Relaxed structures: Cm B4C(010) on F-43m YNiBi(110)

3 cells of B4C(010) on 4 of YNiBi(110), with [101] along [1-1-2]; the film is strained by +4.1% and −3.2% in the plane and −0.4% along its normal. The learned potential PET-MAD placed the film on the substrate, for up to three pairs of terminations. DFT then relaxed up to 6 Å on each side of the interface, with the rest of the substrate held and the rest of the film rigid, and the same atoms of each slab alone.

The interface (216 B, 40 Bi, 54 C, 40 Ni and 40 Y atoms), relaxed in r2SCAN+rVV10:
390
Lattice="4.5449 6.4275 0 -13.6348 6.4275 0 0 0 51.84" pbc="T T F"
Bi -11.362 6.468 6.536
Bi -6.817 6.468 6.536
Bi -2.273 6.468 6.536
Bi 2.272 6.468 6.536
Y -2.275 3.206 6.707
Y -11.365 9.633 6.707
Y -6.82 9.633 6.707
Y -2.275 9.633 6.707
Ni -0.004 1.529 6.861
Ni -9.093 7.956 6.861
Ni -4.548 7.956 6.861
Ni -0.004 7.956 6.861
Bi -4.548 3.231 8.944
Bi -0.003 3.231 8.944
Ni -6.818 4.821 8.914
Ni -2.273 4.821 8.914
Ni 2.272 4.821 8.914
Y -9.091 6.426 8.924
Y -4.546 6.426 8.924
Y -0.001 6.426 8.924
Y 4.544 6.426 8.924
Bi -9.092 9.659 8.944
Bi -4.548 9.659 8.944
Ni -6.818 11.249 8.914
Ni 0 1.607 11.221
Y -6.817 3.214 11.221
Y -2.273 3.214 11.221
Y 2.272 3.214 11.221
Bi -11.362 6.428 11.221
Bi -6.817 6.428 11.221
Bi -2.272 6.428 11.221
Bi 2.272 6.428 11.221
Ni -9.09 8.034 11.221
Ni -4.545 8.034 11.221
Ni 0 8.034 11.221
Y -6.817 9.641 11.221
Y 0 0 13.493
Bi -4.545 3.214 13.493
Bi 0 3.214 13.493
Ni -6.817 4.821 13.493
Ni -2.272 4.821 13.493
Ni 2.272 4.821 13.493
Y -9.09 6.428 13.493
Y -4.545 6.428 13.493
Y 0 6.428 13.493
Bi -9.09 9.641 13.493
Bi -4.545 9.641 13.493
Ni -6.817 11.248 13.493
Ni 0 1.607 15.766
Y -6.817 3.214 15.766
Y -2.273 3.214 15.766
Y 2.272 3.214 15.766
Bi -11.362 6.428 15.766
Bi -6.817 6.428 15.766
Bi -2.272 6.428 15.766
Bi 2.272 6.428 15.766
Ni -9.09 8.034 15.766
Ni -4.545 8.034 15.766
Ni 0 8.034 15.766
Y -6.817 9.641 15.766
Y 0 0 18.038
Bi -4.545 3.214 18.038
Bi 0 3.214 18.038
Ni -6.817 4.821 18.038
Ni -2.272 4.821 18.038
Ni 2.272 4.821 18.038
Y -9.09 6.428 18.038
Y -4.545 6.428 18.038
Y 0 6.428 18.038
Bi -9.09 9.641 18.038
Bi -4.545 9.641 18.038
Ni -6.817 11.248 18.038
Ni 0 1.607 20.311
Y -6.817 3.214 20.311
Y -2.273 3.214 20.311
Y 2.272 3.214 20.311
Bi -11.362 6.428 20.311
Bi -6.817 6.428 20.311
Bi -2.272 6.428 20.311
Bi 2.272 6.428 20.311
Ni -9.09 8.034 20.311
Ni -4.545 8.034 20.311
Ni 0 8.034 20.311
Y -6.817 9.641 20.311
Bi -4.545 3.222 22.547
Bi -9.061 9.658 22.549
Bi -0.01 3.227 22.561
Ni -2.272 4.848 22.568
Ni 2.268 4.828 22.567
Ni -6.807 4.85 22.592
Y -9.075 6.447 22.612
Y 0.015 6.443 22.618
Y 4.503 6.446 22.571
Y -4.55 6.456 22.624
Bi -4.552 9.656 22.587
Ni -6.817 11.258 22.563
Ni -0.071 1.63 24.787
Y -6.786 3.244 24.782
Y -2.303 3.216 24.762
Bi -11.5 6.484 24.79
Ni -9.078 8.107 24.819
Y -11.31 9.682 24.756
Bi -2.237 6.44 24.914
Ni 0.011 8.012 24.871
Ni -4.51 8.082 24.895
Y -6.811 9.719 24.877
Bi 2.263 6.441 25.013
Bi -6.755 6.483 24.968
Bi 0.184 3.186 26.893
Bi -4.604 3.32 26.963
Y -9.435 6.446 27.004
Bi -4.516 9.87 26.976
Ni -2.232 4.862 27.056
Bi -9.062 9.695 27.085
Ni -6.686 4.937 27.263
Ni 2.269 4.529 27.637
Y -0.017 6.461 27.586
Y -3.747 7.055 27.789
Y -0.722 0.354 27.967
B -2.975 3.766 28.704
B -1.256 3.824 28.701
B -7.518 6.048 28.726
B -5.85 6.128 28.723
B -12.069 8.157 28.694
B -10.309 8.244 28.705
Ni -6.476 10.907 28.816
B -2.171 5.281 29.125
B -2.018 2.324 29.211
B -6.555 4.687 29.247
B -11.069 6.639 29.181
B -11.287 9.625 29.201
B -6.789 7.465 29.321
B -4.481 9.228 29.607
B -8.708 11.347 29.873
B -0.653 4.854 30.04
C 0.717 5.684 29.983
B 0.292 7.063 30.024
B 0.907 2.555 30.116
B -3.513 2.869 30.097
C -0.638 3.112 30.115
B -3.646 4.672 30.074
B -8.116 5.059 30.091
C -5.199 5.272 30.109
B -8.243 6.844 30.12
B -5.232 7.085 30.099
B -12.576 7.195 30.086
C -9.739 7.437 30.124
C -3.933 7.945 30.055
B -9.732 9.156 30.1
C -8.381 9.985 30.117
C -4.895 10.57 30.076
C 4.365 6.214 30.158
C -0.219 8.357 30.158
B -2.149 5.362 30.949
B -2.005 2.426 30.99
B -6.595 4.557 30.981
B -11.081 6.728 30.987
B -6.728 7.495 31.032
B -11.225 9.653 30.992
B 1.577 5.936 31.364
B 3.376 6.093 31.392
B -3.024 8.118 31.373
B -1.223 8.247 31.366
B -7.53 10.229 31.434
B -5.748 10.384 31.419
B -2.988 3.811 31.496
B -1.194 3.981 31.507
B -7.565 5.938 31.524
B -5.746 6.091 31.519
B -12.072 8.107 31.514
B -10.289 8.274 31.534
B -2.033 6.742 31.937
B -2.143 1.042 31.953
B -6.723 3.182 31.955
B 2.545 4.593 31.965
B -11.243 5.339 31.968
B -6.556 8.876 31.99
B -5.238 2.682 32.837
C -0.286 4.119 32.848
B 1.051 5.079 32.835
B 0.9 6.832 32.832
B -3.504 7.22 32.837
B -3.648 8.978 32.844
B -0.684 0.545 32.852
C 0.674 1.44 32.857
B 0.21 2.782 32.864
C -3.874 3.577 32.851
B -9.783 4.832 32.86
B -4.322 4.919 32.868
C -8.429 5.718 32.87
C -4.837 6.25 32.855
B -8.876 7.064 32.887
C -0.651 7.407 32.85
C -9.371 8.4 32.865
B -8.043 9.362 32.868
C -5.184 9.554 32.861
B -8.187 11.123 32.859
C -9.727 11.693 32.864
B -2.156 1.055 33.756
B -6.701 3.197 33.756
B 2.519 4.58 33.753
B -11.245 5.34 33.756
B -2.026 6.722 33.753
B -6.571 8.865 33.753
B -2.996 3.812 34.211
B -1.2 3.951 34.201
B -7.541 5.954 34.211
B -5.745 6.094 34.201
B -12.086 8.097 34.211
B -10.29 8.236 34.201
B 1.549 5.956 34.28
B 3.343 6.098 34.291
B -2.996 8.098 34.28
B -1.202 8.24 34.291
B -7.541 10.241 34.28
B -5.747 10.383 34.291
B -2.027 2.437 34.743
B -6.572 4.579 34.743
B -2.154 5.335 34.736
B -11.117 6.722 34.743
B -6.699 7.478 34.736
B -11.243 9.62 34.736
B 0.904 2.552 35.638
B -3.505 2.934 35.639
C -0.637 3.13 35.639
B -3.641 4.694 35.638
B -0.688 4.838 35.638
B -8.05 5.076 35.639
C -5.182 5.272 35.639
C 0.666 5.725 35.637
C 4.256 6.254 35.637
B -8.186 6.837 35.638
B -5.233 6.98 35.638
B 0.23 7.074 35.635
B -12.595 7.219 35.639
C -9.727 7.415 35.639
C -3.878 7.867 35.637
C -0.289 8.397 35.637
B -9.778 9.123 35.638
B -4.315 9.216 35.635
C -8.423 10.01 35.637
C -4.834 10.539 35.637
B -8.86 11.359 35.635
B -2.026 2.437 36.538
B -6.571 4.58 36.538
B -2.156 5.34 36.541
B -11.115 6.722 36.538
B -6.701 7.482 36.541
B -11.245 9.625 36.541
B 1.549 5.954 36.995
B 3.345 6.094 36.986
B -2.996 8.097 36.995
B -1.2 8.236 36.986
B -7.541 10.239 36.995
B -5.745 10.379 36.986
B -2.996 3.813 37.065
B -1.202 3.955 37.075
B -7.541 5.956 37.065
B -5.747 6.098 37.075
B -12.085 8.098 37.065
B -10.292 8.24 37.075
B -2.154 1.05 37.52
B -6.699 3.193 37.52
B 2.518 4.579 37.527
B -11.243 5.335 37.52
B -2.027 6.722 37.527
B -6.572 8.864 37.527
B -0.688 0.553 38.423
C 0.666 1.44 38.422
B -5.233 2.695 38.423
B 0.23 2.789 38.419
C -3.878 3.582 38.422
C -0.289 4.112 38.422
B -9.778 4.838 38.423
B -4.315 4.931 38.419
B 1.04 5.076 38.424
C -8.423 5.725 38.422
C -4.834 6.254 38.422
B 0.904 6.837 38.423
B -8.86 7.074 38.419
B -3.505 7.219 38.424
C -0.637 7.415 38.423
C -9.379 8.397 38.422
B -3.641 8.979 38.423
B -8.05 9.361 38.424
C -5.182 9.557 38.423
B -8.186 11.122 38.423
C -9.727 11.7 38.423
B -2.156 1.055 39.325
B -6.701 3.197 39.325
B 2.519 4.58 39.322
B -11.245 5.34 39.325
B -2.026 6.722 39.322
B -6.571 8.865 39.322
B -2.996 3.812 39.78
B -1.2 3.951 39.77
B -7.541 5.954 39.78
B 1.549 5.956 39.849
B -5.745 6.094 39.77
B -12.086 8.097 39.78
B -2.996 8.098 39.849
B -10.29 8.236 39.77
B -7.541 10.241 39.849
B 3.343 6.098 39.859
B -1.202 8.24 39.859
B -5.747 10.383 39.859
B -2.027 2.437 40.312
B -6.572 4.579 40.312
B -2.154 5.335 40.305
B -11.117 6.722 40.312
B -6.699 7.478 40.305
B -11.243 9.62 40.305
B 0.195 7.077 41.15
B -4.35 9.22 41.15
B -8.895 11.362 41.15
B 0.897 2.55 41.211
B -3.505 2.941 41.212
C -0.633 3.134 41.202
B -3.648 4.693 41.211
B -0.684 4.825 41.208
B -8.05 5.084 41.212
C -5.178 5.276 41.202
C 0.665 5.735 41.207
C 4.249 6.266 41.202
B -8.193 6.835 41.211
B -5.229 6.967 41.208
B -12.595 7.226 41.212
C -9.723 7.419 41.202
C -3.88 7.878 41.207
C -0.296 8.409 41.202
B -9.774 9.11 41.208
C -8.425 10.02 41.207
C -4.841 10.551 41.202
B -2.025 2.458 42.092
B -6.569 4.601 42.092
B -2.155 5.32 42.093
B -11.114 6.743 42.092
B -6.7 7.463 42.093
B -11.245 9.605 42.093
B 3.355 6.102 42.54
B -1.19 8.244 42.54
B -5.735 10.387 42.54
B 1.54 5.952 42.556
B -3.004 8.095 42.556
B -7.549 10.237 42.556
B -2.993 3.813 42.663
B -1.202 3.966 42.669
B -7.537 5.956 42.663
B -5.747 6.109 42.669
B -12.082 8.098 42.663
B -10.292 8.251 42.669
B -2.159 1.068 43.046
B -6.703 3.21 43.046
B 2.507 4.566 43.039
B -11.248 5.353 43.046
B -2.038 6.709 43.039
B -6.583 8.851 43.039
C 0.6 1.508 43.898
C -3.944 3.65 43.898
C -0.241 4.105 43.896
C -8.489 5.793 43.898
C -4.786 6.248 43.896
C -9.331 8.39 43.896
B -0.638 0.61 43.993
B -5.182 2.753 43.993
B -9.727 4.895 43.993
B 0.983 5.035 44.007
B 0.86 6.827 43.985
B -3.562 7.177 44.007
C -0.607 7.443 43.964
B -3.685 8.969 43.985
B -8.107 9.319 44.007
C -5.152 9.586 43.964
B -8.23 11.112 43.985
C -9.697 11.728 43.964
B 0.173 2.807 44.255
B -4.372 4.95 44.255
B -8.917 7.092 44.255
B 2.587 4.715 44.747
B -1.958 6.857 44.747
B -6.503 9 44.747
B 2.339 7.352 44.761
B -2.206 9.495 44.761
B -6.751 11.637 44.761
B 1.655 5.975 45.296
B 3.276 6.091 45.288
B -2.89 8.117 45.296
B -1.269 8.233 45.288
B -7.435 10.26 45.296
B -5.814 10.376 45.288

The strained slab of Cm B4C(010) alone (216 B and 54 C atoms), relaxed in r2SCAN+rVV10:
270
Lattice="4.5449 6.4275 0 -13.6348 6.4275 0 0 0 30.24" pbc="T T F"
B -2.882 3.971 6.884
B -1.279 4.067 6.902
B -7.427 6.114 6.884
B -5.824 6.209 6.902
B -11.972 8.256 6.884
B -10.369 8.352 6.902
B -1.975 2.689 7.383
B -6.52 4.832 7.383
B -2.204 5.364 7.389
B -11.065 6.975 7.383
B -6.749 7.507 7.389
B -11.294 9.649 7.389
B 0.177 7.17 7.85
B -4.368 9.312 7.85
B -8.913 11.455 7.85
B -3.579 2.981 8.143
B -8.123 5.123 8.143
B -12.668 7.266 8.143
B 0.866 2.658 8.204
C -0.624 3.256 8.219
B -3.679 4.801 8.204
B -0.624 5.047 8.176
C -5.169 5.398 8.219
C 0.657 5.865 8.177
C 4.287 6.332 8.202
B -8.224 6.943 8.204
B -5.169 7.189 8.176
C -9.713 7.54 8.219
C -3.888 8.008 8.177
C -0.258 8.475 8.202
B -9.714 9.332 8.176
C -8.433 10.151 8.177
C -4.803 10.617 8.202
B -2.021 2.514 9.086
B -6.566 4.657 9.086
B -2.184 5.449 9.106
B -11.11 6.8 9.086
B -6.729 7.592 9.107
B -11.274 9.734 9.106
B 3.344 6.201 9.449
B -1.201 8.344 9.449
B -5.746 10.486 9.449
B 1.544 6.053 9.467
B -3.001 8.195 9.467
B -7.545 10.338 9.467
B -3.012 3.901 9.598
B -1.2 4.077 9.616
B -7.557 6.043 9.598
B -5.745 6.22 9.616
B -12.102 8.186 9.598
B -10.29 8.362 9.616
B -2.168 1.131 10.052
B -6.713 3.273 10.052
B 2.526 4.7 10.061
B -11.258 5.416 10.052
B -2.018 6.842 10.061
B -6.563 8.985 10.061
B -0.701 0.629 10.933
C 0.657 1.521 10.943
B -5.245 2.771 10.933
C -3.888 3.663 10.943
C -0.29 4.206 10.947
B -9.79 4.914 10.933
B 1.044 5.175 10.936
C -8.433 5.806 10.943
C -4.835 6.348 10.947
B 0.893 6.929 10.93
B -3.501 7.318 10.936
C -0.651 7.499 10.943
C -9.38 8.491 10.947
B -3.652 9.071 10.93
B -8.046 9.46 10.936
C -5.196 9.642 10.943
B -8.197 11.214 10.93
C -9.741 11.784 10.943
B 0.214 2.869 10.961
B -4.331 5.012 10.961
B -8.875 7.154 10.961
B -2.163 1.148 11.844
B -6.708 3.29 11.844
B 2.512 4.673 11.842
B -11.253 5.433 11.844
B -2.033 6.815 11.842
B -6.578 8.958 11.842
B -3.004 3.905 12.299
B -1.208 4.044 12.289
B -7.549 6.047 12.299
B -5.753 6.187 12.289
B -12.093 8.19 12.299
B -10.298 8.329 12.289
B 1.542 6.049 12.369
B 3.336 6.191 12.379
B -3.003 8.191 12.369
B -1.209 8.333 12.379
B -7.548 10.334 12.369
B -5.754 10.476 12.379
B -2.035 2.53 12.831
B -6.58 4.672 12.831
B -2.161 5.429 12.824
B -11.124 6.815 12.831
B -6.706 7.571 12.824
B -11.251 9.713 12.824
B 0.896 2.645 13.726
B -3.513 3.027 13.727
C -0.644 3.223 13.727
B -3.648 4.787 13.726
B -0.696 4.931 13.726
B -8.058 5.169 13.727
C -5.189 5.365 13.727
C 0.659 5.818 13.726
C 4.248 6.347 13.726
B -8.193 6.93 13.726
B -5.241 7.073 13.726
B 0.223 7.167 13.723
B -12.603 7.312 13.727
C -9.734 7.508 13.727
C -3.886 7.96 13.726
C -0.297 8.49 13.726
B -9.786 9.216 13.726
B -4.322 9.309 13.723
C -8.431 10.103 13.726
C -4.842 10.632 13.726
B -8.867 11.452 13.723
B -2.033 2.53 14.626
B -6.578 4.673 14.626
B -2.163 5.433 14.629
B -11.123 6.815 14.626
B -6.708 7.575 14.629
B -11.253 9.718 14.629
B 1.541 6.047 15.084
B 3.337 6.187 15.074
B -3.004 8.19 15.084
B -1.208 8.329 15.074
B -7.549 10.332 15.084
B -5.753 10.472 15.074
B -3.003 3.906 15.153
B -1.209 4.048 15.163
B -7.548 6.049 15.153
B -5.754 6.191 15.163
B -12.093 8.191 15.153
B -10.299 8.333 15.163
B -2.161 1.143 15.608
B -6.706 3.286 15.608
B 2.51 4.672 15.615
B -11.251 5.428 15.608
B -2.035 6.815 15.615
B -6.58 8.957 15.615
B -0.696 0.646 16.511
C 0.659 1.533 16.51
B -5.241 2.788 16.511
B 0.223 2.882 16.507
C -3.886 3.675 16.51
C -0.297 4.205 16.51
B -9.786 4.931 16.511
B -4.322 5.024 16.507
B 1.032 5.169 16.512
C -8.431 5.818 16.51
C -4.842 6.347 16.51
B 0.896 6.93 16.511
B -8.867 7.167 16.507
B -3.513 7.312 16.512
C -0.644 7.508 16.512
C -9.387 8.49 16.51
B -3.649 9.072 16.511
B -8.058 9.454 16.512
C -5.189 9.65 16.512
B -8.193 11.215 16.511
C -9.734 11.793 16.512
B -2.163 1.148 17.413
B -6.708 3.29 17.413
B 2.512 4.673 17.41
B -11.253 5.433 17.413
B -2.033 6.815 17.41
B -6.578 8.958 17.41
B -3.004 3.905 17.868
B -1.208 4.044 17.858
B -7.549 6.047 17.868
B 1.542 6.049 17.938
B -5.753 6.187 17.858
B 3.336 6.191 17.948
B -12.093 8.19 17.868
B -3.003 8.191 17.938
B -10.298 8.329 17.858
B -1.209 8.333 17.948
B -7.548 10.334 17.938
B -5.754 10.476 17.948
B -2.035 2.53 18.4
B -6.58 4.672 18.4
B -2.161 5.429 18.393
B -11.124 6.815 18.4
B -6.706 7.571 18.393
B -11.251 9.713 18.393
B 0.188 7.17 19.238
B -4.357 9.312 19.238
B -8.902 11.455 19.238
B 0.889 2.643 19.299
B -3.512 3.034 19.3
C -0.641 3.227 19.29
B -3.656 4.786 19.299
B -0.692 4.918 19.296
B -8.057 5.177 19.3
C -5.185 5.369 19.29
C 0.658 5.828 19.296
C 4.242 6.359 19.291
B -8.201 6.928 19.299
B -5.237 7.06 19.296
B -12.602 7.319 19.3
C -9.73 7.512 19.29
C -3.887 7.971 19.296
C -0.303 8.502 19.291
B -9.781 9.203 19.296
C -8.432 10.113 19.296
C -4.848 10.644 19.291
B -2.032 2.551 20.18
B -6.577 4.694 20.18
B -2.163 5.413 20.182
B -11.122 6.836 20.18
B -6.708 7.556 20.182
B -11.252 9.698 20.182
B 1.533 6.045 20.644
B 3.348 6.195 20.629
B -3.012 8.188 20.644
B -1.197 8.337 20.629
B -7.557 10.33 20.644
B -5.742 10.48 20.629
B -3 3.906 20.751
B -1.21 4.059 20.757
B -7.545 6.049 20.751
B -5.754 6.202 20.757
B -12.09 8.191 20.751
B -10.299 8.344 20.757
B -2.166 1.161 21.134
B -6.711 3.303 21.134
B 2.5 4.659 21.127
B -11.256 5.446 21.134
B -2.045 6.802 21.127
B -6.59 8.944 21.127
C 0.593 1.601 21.986
C -3.952 3.743 21.986
C -0.248 4.198 21.984
C -8.497 5.886 21.986
C -4.793 6.341 21.984
C -9.338 8.483 21.984
B -0.645 0.703 22.081
B -5.19 2.846 22.081
B -9.735 4.988 22.081
B 0.976 5.128 22.095
B 0.852 6.92 22.073
B -3.569 7.27 22.095
C -0.615 7.536 22.052
B -3.692 9.062 22.073
B -8.114 9.412 22.095
C -5.16 9.679 22.052
B -8.237 11.205 22.073
C -9.704 11.821 22.052
B 0.165 2.9 22.343
B -4.38 5.043 22.343
B -8.925 7.185 22.343
B 2.58 4.808 22.835
B -1.965 6.95 22.835
B 2.331 7.445 22.849
B -6.51 9.093 22.835
B -2.213 9.588 22.849
B -6.758 11.73 22.849
B 1.647 6.068 23.384
B 3.268 6.184 23.376
B -2.898 8.21 23.384
B -1.277 8.326 23.376
B -7.443 10.353 23.384
B -5.822 10.469 23.376
